Relaxed structures from a DFT study of Cl substituting for Al at the Σ7 (321)[-111] symmetric tilt grain boundary in CsCl-type NiAl

They can include metastable forms and reference structures, such as a clean host or a free molecule. Learned potentials proposed many of the starting structures, and made any amorphous part.

A periodic cell (Al101ClNi102), relaxed in r2SCAN with the first 30 atoms held:
204
Lattice="8.267 -6.1864 0 6.6136 6.1864 0 0 0 26.4882" pbc="T T T"
Ni 4.889 -1.065 0.619
Ni 9.85 -1.065 0.619
Al 2.415 -1.02 0.623
Al 7.375 -1.02 0.623
Al 12.336 -1.02 0.623
Ni 6.543 5.121 0.619
Al 7.396 -4.945 1.087
Al 4.09 1.241 1.087
Al 9.05 1.241 1.087
Ni 1.607 1.285 1.193
Ni 6.567 1.285 1.193
Ni 11.527 1.285 1.193
Al 2.444 1.019 24.663
Al 7.404 1.019 24.663
Al 12.364 1.019 24.663
Ni 3.351 -1.249 24.97
Al 5.839 -1.201 24.968
Ni 8.311 -1.249 24.97
Al 10.8 -1.201 24.968
Ni 13.272 -1.249 24.97
Al 7.493 4.985 24.968
Ni 8.145 -5.233 25.117
Ni 4.839 0.953 25.117
Ni 9.799 0.953 25.117
Ni 6.596 -3.211 26.038
Al 9.125 -3.242 26.006
Al 5.818 2.944 26.006
Al 10.779 2.944 26.006
Ni 3.29 2.975 26.038
Ni 8.25 2.975 26.038
Ni 6.436 -2.783 2.072
Ni 11.394 -2.784 2.063
Al 4.002 -2.747 2.132
Al 8.96 -2.748 2.135
Al 5.651 3.439 2.129
Ni 8.087 3.404 2.062
Al 0.773 -0.503 2.791
Ni 3.268 -0.471 2.768
Al 5.734 -0.507 2.794
Ni 8.229 -0.477 2.771
Al 10.695 -0.509 2.794
Ni 13.19 -0.477 2.778
Ni 8.154 -4.517 3.527
Al 2.379 1.668 3.549
Ni 4.847 1.669 3.519
Al 7.338 1.666 3.544
Ni 9.805 1.665 3.515
Al 12.301 1.664 3.553
Al 7.357 -2.295 4.319
Al 12.316 -2.298 4.312
Ni 6.544 3.887 4.339
Al 9.007 3.893 4.301
Ni 4.89 -2.302 4.352
Ni 9.857 -2.307 4.353
Ni 1.591 -0.088 5.062
Al 4.065 -0.089 5.072
Ni 6.552 -0.089 5.067
Al 9.025 -0.095 5.077
Ni 11.512 -0.102 5.069
Al 13.989 -0.088 5.091
Al 5.714 2.115 5.842
Ni 8.194 2.116 5.833
Al 10.671 2.098 5.83
Ni 6.547 -4.072 5.858
Al 9.02 -4.078 5.854
Ni 3.239 2.115 5.85
Ni 3.263 -1.886 6.579
Al 5.739 -1.855 6.619
Ni 8.214 -1.865 6.614
Al 10.693 -1.867 6.638
Ni 4.905 4.313 6.601
Al 7.381 4.331 6.6
Al 2.398 0.344 7.344
Al 12.315 0.33 7.342
Al 7.355 0.353 7.344
Ni 8.178 -5.842 7.403
Ni 9.819 0.332 7.361
Ni 4.861 0.355 7.351
Ni 4.897 -3.626 8.125
Al 7.386 -3.628 8.149
Al 9.026 2.537 8.126
Al 4.066 2.553 8.146
Ni 9.854 -3.623 8.174
Ni 6.553 2.611 8.166
Ni 8.261 4.73 8.842
Al 4.11 -1.426 8.882
Ni 6.599 -1.417 8.919
Al 9.074 -1.415 8.944
Ni 11.579 -1.44 8.951
Al 5.766 4.796 8.952
Ni 3.175 0.704 9.63
Ni 8.132 0.741 9.621
Al 5.698 0.778 9.566
Al 10.646 0.752 9.588
Ni 13.079 0.776 9.591
Al 9.01 -5.463 9.667
Al 5.783 -3.152 10.412
Al 10.736 -3.175 10.445
Ni 8.272 -3.136 10.435
Ni 9.913 3.027 10.388
Ni 4.958 3.074 10.423
Al 7.411 3.099 10.471
Al 2.442 -1.055 11.229
Ni 4.987 -0.989 11.175
Ni 9.972 -0.984 11.319
Al 7.429 -1.015 11.4
Al 12.447 -0.97 11.382
Al 7.393 -4.961 11.733
Al 4.142 1.233 11.715
Ni 6.553 1.225 11.72
Al 9.047 1.215 11.741
Ni 11.494 1.257 11.728
Ni 1.605 1.213 11.813
Ni 6.717 5.232 11.883
Al 4.134 -2.814 12.713
Al 9.071 -2.847 12.748
Ni 11.591 -2.772 12.699
Ni 6.614 -2.918 12.773
Al 5.759 3.249 12.767
Ni 8.316 3.264 12.801
Cl 2.881 0.679 13.668
Ni 8.259 -5.106 13.883
Ni 5.098 1.146 13.924
Al 7.495 1.064 13.88
Ni 9.968 1.146 13.883
Al 12.438 1.066 13.861
Al 10.723 -1.184 14.31
Ni 13.204 -1.262 14.399
Al 5.809 -1.226 14.366
Al 7.401 4.94 14.363
Ni 8.258 -1.252 14.482
Ni 3.3 -1.384 14.593
Ni 6.756 -3.384 15.325
Ni 3.464 2.854 15.295
Al 9.204 -3.432 15.353
Al 5.899 2.796 15.418
Ni 8.395 2.81 15.36
Al 10.857 2.769 15.393
Ni 6.634 0.512 16.042
Al 9.123 0.531 16.047
Ni 11.586 0.504 16.012
Al 14.081 0.524 16.044
Ni 1.649 0.489 16.113
Al 4.186 0.55 16.128
Ni 5.047 -1.646 16.785
Al 7.515 -1.648 16.814
Ni 10.001 -1.647 16.762
Al 12.472 -1.645 16.79
Ni 6.702 4.547 16.807
Al 2.554 -1.655 16.876
Al 2.552 2.321 17.545
Al 5.856 -3.875 17.572
Ni 8.322 -3.862 17.609
Ni 5.025 2.342 17.642
Al 7.51 2.313 17.597
Ni 9.979 2.308 17.631
Ni 8.333 0.103 18.326
Al 10.81 0.095 18.336
Ni 13.284 0.101 18.316
Al 0.879 0.107 18.365
Ni 3.354 0.119 18.362
Al 5.851 0.106 18.358
Al 4.207 -2.093 19.121
Ni 6.686 -2.111 19.11
Al 9.167 -2.093 19.106
Ni 11.644 -2.11 19.1
Al 5.858 4.099 19.13
Ni 8.332 4.077 19.143
Al 7.492 -4.321 19.884
Ni 9.966 -4.294 19.852
Al 4.188 1.875 19.899
Ni 6.661 1.889 19.882
Al 9.146 1.863 19.899
Ni 11.615 1.881 19.86
Al 2.573 -0.335 20.615
Al 7.536 -0.342 20.599
Ni 10.032 -0.334 20.647
Al 12.495 -0.341 20.595
Ni 5.067 -0.325 20.654
Ni 6.722 5.859 20.666
Ni 8.345 -2.587 21.438
Al 5.86 -2.548 21.396
Al 10.821 -2.547 21.395
Al 7.512 3.64 21.416
Ni 9.993 3.6 21.446
Ni 5.034 3.603 21.457
Al 9.128 -4.779 22.217
Ni 6.604 -4.75 22.155
Ni 3.3 1.441 22.166
Al 5.819 1.401 22.226
Ni 8.256 1.434 22.168
Al 10.779 1.402 22.219
Ni 6.793 -0.777 22.849
Ni 11.752 -0.773 22.847
Ni 1.833 -0.766 22.857
Al 4.254 -0.718 22.885
Al 9.214 -0.72 22.881
Al 5.906 5.475 22.889
Al 7.477 -3.125 23.73
Ni 4.993 -3.026 23.659
Ni 9.952 -3.025 23.659
Al 4.168 3.063 23.737
Al 9.131 3.062 23.735
Ni 6.642 3.159 23.667

A periodic cell (Al101ClNi102), relaxed in r2SCAN with the first 30 atoms held:
204
Lattice="8.267 -6.1864 0 6.6136 6.1864 0 0 0 26.4882" pbc="T T T"
Ni 4.889 -1.065 0.619
Ni 9.85 -1.065 0.619
Al 2.415 -1.02 0.623
Al 7.375 -1.02 0.623
Al 12.336 -1.02 0.623
Ni 6.543 5.121 0.619
Al 7.396 -4.945 1.087
Al 4.09 1.241 1.087
Al 9.05 1.241 1.087
Ni 1.607 1.285 1.193
Ni 6.567 1.285 1.193
Ni 11.527 1.285 1.193
Al 2.444 1.019 24.663
Al 7.404 1.019 24.663
Al 12.364 1.019 24.663
Ni 3.351 -1.249 24.97
Al 5.839 -1.201 24.968
Ni 8.311 -1.249 24.97
Al 10.8 -1.201 24.968
Ni 13.272 -1.249 24.97
Al 7.493 4.985 24.968
Ni 8.145 -5.233 25.117
Ni 4.839 0.953 25.117
Ni 9.799 0.953 25.117
Ni 6.596 -3.211 26.038
Al 9.125 -3.242 26.006
Al 5.818 2.944 26.006
Al 10.779 2.944 26.006
Ni 3.29 2.975 26.038
Ni 8.25 2.975 26.038
Al 3.995 -2.763 2.127
Ni 6.428 -2.797 2.058
Al 8.958 -2.763 2.125
Ni 11.393 -2.797 2.064
Al 5.653 3.423 2.133
Ni 8.087 3.387 2.064
Al 0.773 -0.534 2.794
Ni 3.266 -0.5 2.772
Al 5.734 -0.529 2.791
Ni 8.23 -0.497 2.769
Al 10.695 -0.53 2.789
Ni 13.189 -0.498 2.769
Ni 8.151 -4.55 3.506
Al 2.378 1.633 3.538
Ni 4.848 1.636 3.519
Al 7.341 1.636 3.549
Ni 9.809 1.638 3.514
Al 12.301 1.636 3.538
Ni 4.894 -2.349 4.337
Al 7.354 -2.337 4.295
Ni 9.854 -2.344 4.333
Al 12.318 -2.336 4.309
Al 9.009 3.845 4.311
Ni 6.548 3.84 4.353
Ni 1.599 -0.15 5.066
Al 4.07 -0.146 5.07
Ni 6.554 -0.145 5.064
Al 9.028 -0.137 5.07
Ni 11.517 -0.135 5.052
Al 13.99 -0.144 5.072
Ni 6.55 -4.132 5.829
Al 9.019 -4.142 5.815
Ni 3.234 2.048 5.826
Al 5.716 2.049 5.835
Al 10.677 2.051 5.831
Ni 8.202 2.058 5.856
Ni 3.268 -1.945 6.593
Al 5.738 -1.93 6.611
Ni 8.212 -1.944 6.566
Al 10.693 -1.925 6.592
Ni 4.91 4.252 6.604
Al 7.394 4.26 6.628
Al 2.407 0.255 7.347
Ni 4.873 0.257 7.347
Al 7.365 0.262 7.345
Ni 9.833 0.285 7.349
Al 12.325 0.273 7.334
Ni 8.189 -5.912 7.351
Al 7.379 -3.716 8.117
Ni 9.852 -3.718 8.101
Al 4.073 2.451 8.102
Ni 6.558 2.485 8.145
Al 9.037 2.477 8.149
Ni 11.512 2.496 8.139
Al 9.048 -1.519 8.845
Al 4.102 -1.517 8.921
Ni 6.592 -1.543 8.916
Ni 11.553 -1.533 8.864
Al 5.768 4.687 8.918
Ni 8.24 4.678 8.938
Ni 3.191 0.628 9.628
Al 5.707 0.649 9.58
Ni 8.156 0.641 9.626
Al 0.727 0.666 9.607
Al 10.671 0.683 9.595
Ni 13.107 0.69 9.6
Ni 8.248 -3.256 10.41
Al 10.744 -3.31 10.36
Ni 4.965 2.87 10.353
Al 7.447 2.921 10.431
Ni 9.929 2.937 10.447
Al 5.773 -3.298 10.458
Ni 9.934 -1.157 11.075
Al 12.4 -1.157 11.151
Ni 5.017 -1.111 11.238
Al 7.451 -1.094 11.315
Al 2.489 -1.091 11.368
Ni 6.691 5.072 11.354
Ni 6.545 1.113 11.749
Al 7.371 -5.108 11.806
Al 4.105 1.071 11.787
Al 9.051 1.072 11.794
Ni 1.573 1.159 11.758
Ni 11.469 1 11.863
Ni 11.597 -2.984 12.661
Al 4.166 -2.852 12.724
Al 9.098 -2.903 12.715
Al 5.803 3.208 12.685
Ni 6.685 -2.861 12.775
Ni 8.328 3.229 12.764
Ni 13.309 -0.767 13.327
Al 10.575 -0.795 13.417
Ni 8.292 -4.939 13.948
Al 2.508 1.163 13.905
Ni 5.002 1.241 13.949
Al 7.467 1.153 13.922
Ni 9.91 1.4 13.973
Al 12.414 1.398 13.965
Al 7.385 5.085 14.229
Al 5.808 -1.098 14.28
Ni 3.291 -1.149 14.419
Ni 8.318 -1.164 14.485
Cl 12.031 -1.218 15.291
Ni 8.366 2.978 15.335
Al 9.218 -3.266 15.396
Ni 6.773 -3.228 15.402
Ni 3.424 2.745 15.443
Al 5.894 2.905 15.433
Al 10.842 2.994 15.441
Al 7.491 -5.552 16.108
Ni 1.665 0.604 16.052
Al 4.17 0.574 16.075
Ni 6.625 0.588 16.069
Al 9.112 0.628 16.07
Ni 11.556 0.819 16.19
Al 2.592 -1.541 16.839
Ni 5.105 -1.528 16.842
Ni 6.823 4.632 16.814
Ni 10.023 -1.559 16.901
Al 7.57 -1.534 16.858
Ni 8.344 -3.774 17.648
Al 5.883 -3.747 17.645
Al 2.56 2.385 17.633
Ni 5.028 2.378 17.634
Al 7.511 2.4 17.591
Ni 9.978 2.405 17.648
Ni 13.292 0.176 18.33
Al 0.894 0.18 18.37
Ni 3.389 0.176 18.355
Al 5.868 0.195 18.383
Ni 8.347 0.204 18.36
Al 10.832 0.18 18.407
Al 4.225 -2.019 19.144
Al 9.185 -2.014 19.15
Ni 11.659 -2.039 19.106
Ni 8.36 4.139 19.125
Al 5.852 4.174 19.061
Ni 6.711 -2.024 19.158
Al 7.494 -4.265 19.901
Ni 9.96 -4.242 19.886
Al 4.191 1.938 19.9
Al 9.155 1.938 19.916
Ni 6.658 1.965 19.877
Ni 11.627 1.957 19.91
Al 2.576 -0.282 20.614
Al 7.544 -0.27 20.623
Al 12.501 -0.289 20.604
Ni 5.072 -0.266 20.674
Ni 10.033 -0.259 20.685
Ni 6.712 5.908 20.656
Al 5.864 -2.489 21.425
Al 10.829 -2.49 21.396
Ni 5.038 3.66 21.43
Al 7.511 3.696 21.406
Ni 3.379 -2.526 21.458
Ni 8.346 -2.536 21.458
Ni 6.601 -4.709 22.168
Al 9.123 -4.747 22.222
Al 10.777 1.447 22.237
Ni 3.295 1.483 22.16
Al 5.817 1.452 22.221
Ni 8.251 1.486 22.169
Ni 1.832 -0.731 22.861
Al 4.255 -0.667 22.901
Ni 6.794 -0.726 22.864
Al 9.216 -0.674 22.901
Ni 11.754 -0.735 22.857
Al 5.907 5.507 22.893
Al 7.476 -3.109 23.739
Ni 4.991 -3.008 23.668
Ni 9.953 -3.007 23.657
Al 4.168 3.083 23.731
Al 9.125 3.081 23.741
Ni 6.645 3.18 23.662

A periodic cell (Al101ClNi102), relaxed in r2SCAN with the first 30 atoms held:
204
Lattice="8.267 -6.1864 0 6.6136 6.1864 0 0 0 26.4882" pbc="T T T"
Ni 4.889 -1.065 0.619
Ni 9.85 -1.065 0.619
Al 2.415 -1.02 0.623
Al 7.375 -1.02 0.623
Al 12.336 -1.02 0.623
Ni 6.543 5.121 0.619
Al 7.396 -4.945 1.087
Al 4.09 1.241 1.087
Al 9.05 1.241 1.087
Ni 1.607 1.285 1.193
Ni 6.567 1.285 1.193
Ni 11.527 1.285 1.193
Al 2.444 1.019 24.663
Al 7.404 1.019 24.663
Al 12.364 1.019 24.663
Ni 3.351 -1.249 24.97
Al 5.839 -1.201 24.968
Ni 8.311 -1.249 24.97
Al 10.8 -1.201 24.968
Ni 13.272 -1.249 24.97
Al 7.493 4.985 24.968
Ni 8.145 -5.233 25.117
Ni 4.839 0.953 25.117
Ni 9.799 0.953 25.117
Ni 6.596 -3.211 26.038
Al 9.125 -3.242 26.006
Al 5.818 2.944 26.006
Al 10.779 2.944 26.006
Ni 3.29 2.975 26.038
Ni 8.25 2.975 26.038
Ni 6.436 -2.782 2.074
Ni 11.393 -2.784 2.06
Al 4.001 -2.746 2.137
Al 8.958 -2.746 2.136
Al 5.65 3.441 2.127
Ni 8.087 3.405 2.066
Al 0.772 -0.5 2.791
Ni 3.266 -0.469 2.766
Al 5.732 -0.508 2.795
Ni 8.227 -0.479 2.775
Al 10.69 -0.506 2.794
Ni 13.187 -0.472 2.775
Ni 8.15 -4.514 3.527
Al 2.374 1.672 3.549
Ni 4.842 1.67 3.512
Al 7.335 1.667 3.547
Ni 9.797 1.668 3.518
Al 12.294 1.669 3.555
Al 7.353 -2.293 4.325
Al 12.308 -2.294 4.306
Ni 6.533 3.893 4.338
Al 9.002 3.896 4.308
Ni 4.885 -2.299 4.364
Ni 9.851 -2.303 4.353
Ni 1.58 -0.077 5.061
Al 4.055 -0.085 5.068
Ni 6.542 -0.088 5.069
Al 9.017 -0.093 5.088
Ni 11.502 -0.097 5.067
Al 13.98 -0.083 5.085
Ni 3.228 2.123 5.848
Al 5.704 2.114 5.829
Ni 8.182 2.118 5.842
Al 10.66 2.1 5.837
Ni 6.537 -4.068 5.86
Al 9.012 -4.071 5.864
Ni 3.26 -1.868 6.593
Al 5.734 -1.853 6.637
Ni 8.206 -1.865 6.63
Al 10.684 -1.863 6.63
Ni 4.909 4.309 6.593
Al 7.382 4.337 6.593
Al 7.342 0.348 7.342
Al 12.309 0.336 7.338
Al 2.388 0.364 7.343
Ni 4.849 0.361 7.337
Ni 8.162 -5.852 7.393
Ni 9.819 0.325 7.394
Ni 4.882 -3.635 8.134
Al 7.375 -3.634 8.145
Al 9.032 2.546 8.118
Al 4.064 2.567 8.141
Ni 6.555 2.606 8.135
Ni 9.852 -3.582 8.205
Ni 8.269 4.741 8.836
Al 4.106 -1.402 8.896
Ni 11.58 -1.429 8.903
Ni 6.614 -1.413 8.954
Al 9.065 -1.397 8.977
Al 5.753 4.766 8.957
Al 8.98 -5.472 9.627
Al 10.642 0.717 9.637
Ni 13.071 0.734 9.599
Ni 3.14 0.808 9.571
Al 5.669 0.799 9.569
Ni 8.12 0.795 9.581
Al 5.797 -3.204 10.391
Ni 8.27 -3.169 10.413
Ni 4.922 3.03 10.415
Ni 9.905 3.017 10.391
Al 7.368 3.067 10.445
Al 10.737 -3.056 10.514
Ni 5.136 -1.103 11.131
Al 2.318 -1.128 11.183
Al 7.526 -1.032 11.433
Al 12.44 -1.016 11.421
Al 7.397 -4.97 11.742
Ni 1.587 1.233 11.748
Ni 6.585 1.214 11.7
Al 9.04 1.22 11.728
Ni 11.522 1.257 11.749
Ni 10.045 -0.936 11.89
Ni 6.695 5.237 11.942
Cl 3.834 0.434 12.071
Al 4.136 -2.839 12.739
Al 5.767 3.226 12.736
Ni 6.594 -2.917 12.762
Al 9.066 -2.946 12.774
Ni 11.605 -2.912 12.833
Ni 8.343 3.269 12.786
Ni 8.34 -5.125 13.892
Al 12.461 1.045 13.874
Al 7.489 1.059 13.862
Ni 9.98 1.104 13.869
Ni 5.01 1.205 13.898
Al 2.495 1.12 13.975
Al 10.774 -1.21 14.338
Al 7.488 4.954 14.346
Ni 8.28 -1.265 14.41
Ni 13.273 -1.262 14.432
Al 5.796 -1.218 14.377
Ni 3.318 -1.314 14.648
Ni 6.781 -3.393 15.314
Ni 3.462 2.833 15.347
Ni 8.416 2.783 15.347
Al 9.197 -3.407 15.41
Al 5.91 2.79 15.401
Al 10.868 2.758 15.389
Ni 6.651 0.509 16.019
Al 9.137 0.51 16.039
Ni 11.605 0.496 16.026
Ni 1.678 0.471 16.08
Al 4.185 0.531 16.067
Al 14.097 0.518 16.056
Ni 5.067 -1.662 16.807
Ni 10.038 -1.653 16.784
Al 7.532 -1.647 16.8
Al 12.503 -1.641 16.817
Ni 6.72 4.535 16.798
Al 2.564 -1.676 16.883
Al 5.873 -3.882 17.572
Ni 8.336 -3.883 17.62
Al 2.563 2.31 17.585
Ni 5.03 2.318 17.624
Al 7.521 2.298 17.588
Ni 9.989 2.295 17.626
Ni 3.376 0.108 18.343
Al 5.865 0.1 18.345
Ni 8.355 0.091 18.328
Al 10.825 0.093 18.347
Ni 13.297 0.102 18.333
Al 0.894 0.095 18.372
Al 4.213 -2.101 19.126
Ni 6.687 -2.111 19.104
Al 9.174 -2.102 19.113
Ni 11.654 -2.109 19.122
Al 5.866 4.089 19.125
Ni 8.337 4.066 19.141
Al 7.498 -4.323 19.893
Ni 9.971 -4.304 19.87
Al 4.193 1.867 19.896
Ni 6.66 1.882 19.869
Al 9.151 1.857 19.897
Ni 11.622 1.879 19.863
Al 2.583 -0.343 20.609
Al 7.542 -0.345 20.596
Al 12.504 -0.341 20.604
Ni 5.075 -0.327 20.652
Ni 10.036 -0.335 20.65
Ni 6.729 5.852 20.666
Ni 8.344 -2.59 21.439
Al 10.822 -2.552 21.403
Al 5.864 -2.55 21.397
Al 7.514 3.632 21.413
Ni 9.999 3.594 21.446
Ni 5.036 3.601 21.452
Ni 6.608 -4.751 22.165
Al 9.129 -4.784 22.223
Ni 3.303 1.433 22.167
Al 5.822 1.401 22.223
Ni 8.259 1.43 22.166
Al 10.782 1.399 22.221
Ni 6.795 -0.776 22.847
Ni 11.753 -0.775 22.848
Ni 1.835 -0.774 22.853
Al 4.258 -0.722 22.883
Al 9.215 -0.723 22.882
Al 5.909 5.468 22.888
Al 7.478 -3.123 23.732
Ni 4.994 -3.027 23.66
Ni 9.953 -3.027 23.663
Al 4.17 3.061 23.736
Al 9.132 3.059 23.734
Ni 6.645 3.158 23.667

A slab (Al101ClNi102), relaxed in r2SCAN with the first 30 atoms held:
204
Lattice="8.267 -6.1864 0 6.6136 6.1864 0 0 0 38.38" pbc="T T F"
Al 2.469 1.008 17.353
Al 7.429 1.008 17.353
Al 12.389 1.008 17.353
Ni 3.372 -1.266 17.664
Ni 8.333 -1.266 17.664
Ni 13.293 -1.266 17.664
Al 5.861 -1.213 17.665
Al 10.822 -1.213 17.665
Al 7.515 4.973 17.665
Ni 8.164 -5.253 17.869
Ni 4.858 0.933 17.869
Ni 9.818 0.933 17.869
Al 9.157 -3.253 18.703
Ni 6.627 -3.219 18.742
Al 5.85 2.933 18.703
Al 10.81 2.933 18.703
Ni 3.32 2.967 18.742
Ni 8.281 2.967 18.742
Ni 4.914 -1.077 19.807
Ni 9.875 -1.077 19.807
Al 2.439 -1.022 19.806
Al 7.399 -1.022 19.806
Al 12.36 -1.022 19.806
Ni 6.568 5.109 19.807
Al 7.417 -4.951 20.29
Al 4.11 1.235 20.29
Al 9.071 1.235 20.29
Ni 1.628 1.28 20.394
Ni 6.588 1.28 20.394
Ni 11.548 1.28 20.394
Al 2.546 0.944 6.488
Al 7.506 0.944 6.488
Al 12.466 0.944 6.488
Ni 8.287 -5.303 6.647
Ni 4.98 0.883 6.647
Ni 9.94 0.883 6.647
Al 5.888 -1.257 7.114
Al 10.848 -1.257 7.114
Al 7.541 4.929 7.114
Ni 3.402 -1.179 7.312
Ni 8.363 -1.179 7.312
Ni 13.323 -1.179 7.312
Al 9.188 -3.422 7.82
Al 5.882 2.765 7.82
Al 10.842 2.765 7.821
Ni 6.739 -3.413 7.937
Ni 3.432 2.774 7.937
Ni 8.393 2.774 7.937
Al 4.208 0.541 8.791
Al 9.168 0.541 8.791
Al 14.128 0.541 8.791
Ni 1.719 0.553 8.775
Ni 6.679 0.553 8.775
Ni 11.64 0.553 8.776
Al 2.57 -1.677 9.488
Ni 5.059 -1.708 9.464
Al 7.531 -1.677 9.488
Ni 10.019 -1.708 9.464
Al 12.491 -1.677 9.488
Ni 6.712 4.479 9.463
Al 5.895 -3.88 10.235
Al 2.588 2.307 10.235
Al 7.548 2.307 10.235
Ni 8.39 -3.879 10.258
Ni 5.083 2.308 10.258
Ni 10.043 2.308 10.258
Al 0.907 0.08 11.031
Ni 3.384 0.081 11.032
Al 5.867 0.08 11.031
Ni 8.345 0.081 11.032
Al 10.827 0.08 11.031
Ni 13.305 0.081 11.031
Al 4.228 -2.114 11.799
Ni 6.704 -2.129 11.773
Al 9.188 -2.114 11.799
Ni 11.664 -2.129 11.772
Al 5.881 4.073 11.799
Ni 8.357 4.058 11.773
Ni 9.998 -4.316 12.544
Ni 6.692 1.871 12.544
Ni 11.652 1.871 12.544
Al 7.526 -4.33 12.554
Al 4.22 1.857 12.554
Al 9.18 1.857 12.554
Al 2.591 -0.36 13.29
Al 7.551 -0.359 13.29
Al 12.512 -0.36 13.29
Ni 5.079 -0.336 13.335
Ni 10.039 -0.336 13.336
Ni 6.733 5.85 13.335
Al 5.884 -2.557 14.078
Ni 8.364 -2.601 14.127
Al 10.844 -2.557 14.078
Ni 5.057 3.585 14.127
Al 7.538 3.629 14.078
Ni 10.017 3.585 14.127
Ni 6.634 -4.76 14.834
Ni 3.327 1.427 14.834
Ni 8.287 1.427 14.835
Al 9.156 -4.796 14.897
Al 5.849 1.391 14.897
Al 10.809 1.391 14.897
Ni 1.854 -0.79 15.54
Ni 6.814 -0.791 15.54
Ni 11.774 -0.79 15.539
Al 4.276 -0.729 15.575
Al 9.237 -0.729 15.575
Al 5.93 5.457 15.575
Ni 5.027 -3.038 16.346
Ni 9.986 -3.038 16.346
Ni 6.68 3.148 16.346
Al 7.508 -3.149 16.428
Al 4.201 3.037 16.428
Al 9.162 3.037 16.428
Ni 6.446 -2.778 21.258
Al 8.969 -2.751 21.325
Ni 11.407 -2.782 21.264
Al 4.008 -2.748 21.327
Al 5.662 3.434 21.329
Ni 8.099 3.405 21.262
Al 0.786 -0.504 21.993
Ni 3.281 -0.477 21.971
Al 5.745 -0.5 21.994
Ni 8.242 -0.477 21.966
Al 10.706 -0.502 21.988
Ni 13.2 -0.48 21.967
Ni 8.154 -4.515 22.723
Ni 4.849 1.669 22.735
Ni 9.809 1.671 22.721
Al 12.302 1.671 22.746
Al 2.383 1.669 22.757
Al 7.342 1.669 22.756
Ni 4.892 -2.284 23.542
Al 7.353 -2.284 23.511
Ni 9.85 -2.282 23.539
Al 12.315 -2.291 23.517
Ni 6.544 3.894 23.548
Al 9.007 3.897 23.519
Ni 1.59 -0.089 24.288
Al 4.061 -0.08 24.302
Ni 6.546 -0.083 24.293
Al 9.02 -0.075 24.29
Ni 11.513 -0.087 24.27
Al 13.981 -0.084 24.289
Ni 6.526 -4.064 25.037
Al 8.999 -4.067 25.026
Al 10.653 2.119 25.032
Ni 3.22 2.127 25.064
Al 5.694 2.117 25.053
Ni 8.177 2.123 25.061
Ni 3.226 -1.857 25.82
Al 5.708 -1.845 25.831
Ni 8.191 -1.842 25.804
Al 10.671 -1.841 25.824
Ni 4.879 4.332 25.818
Al 7.359 4.336 25.836
Ni 8.167 -5.823 26.593
Al 2.394 0.358 26.583
Ni 4.872 0.361 26.628
Al 7.351 0.365 26.598
Ni 9.825 0.367 26.595
Al 12.311 0.363 26.573
Al 7.332 -3.611 27.321
Ni 9.807 -3.615 27.304
Ni 11.45 2.565 27.325
Al 4.044 2.568 27.373
Ni 6.504 2.568 27.36
Al 8.986 2.569 27.355
Al 4.053 -1.411 28.145
Ni 6.542 -1.388 28.134
Al 9.009 -1.392 28.124
Ni 11.5 -1.394 28.119
Al 5.699 4.782 28.13
Ni 8.194 4.787 28.129
Al 9.001 -5.374 28.861
Ni 3.226 0.751 28.878
Al 5.701 0.821 28.936
Ni 8.174 0.795 28.923
Al 10.664 0.799 28.866
Ni 13.136 0.796 28.876
Al 10.635 -3.193 29.546
Al 5.675 -3.167 29.566
Ni 8.143 -3.148 29.574
Al 7.314 3.045 29.636
Ni 9.788 3.021 29.636
Ni 4.866 3.055 29.682
Ni 6.566 5.293 30.342
Ni 9.881 -0.968 30.407
Ni 4.898 -0.949 30.442
Al 12.351 -0.975 30.531
Al 7.349 -0.93 30.538
Al 2.39 -0.965 30.575
Ni 1.555 1.262 31.039
Ni 11.541 1.274 31.044
Ni 6.567 1.318 31.147
Al 9.125 1.144 31.178
Al 4.042 1.236 31.201
Al 7.382 -4.982 31.256
Ni 6.481 -2.831 31.701
Ni 11.314 -2.839 31.667
Ni 8.277 3.22 31.794
Al 4.085 -2.78 31.892
Al 8.96 -2.781 31.869
Cl 6.947 2.256 33.218
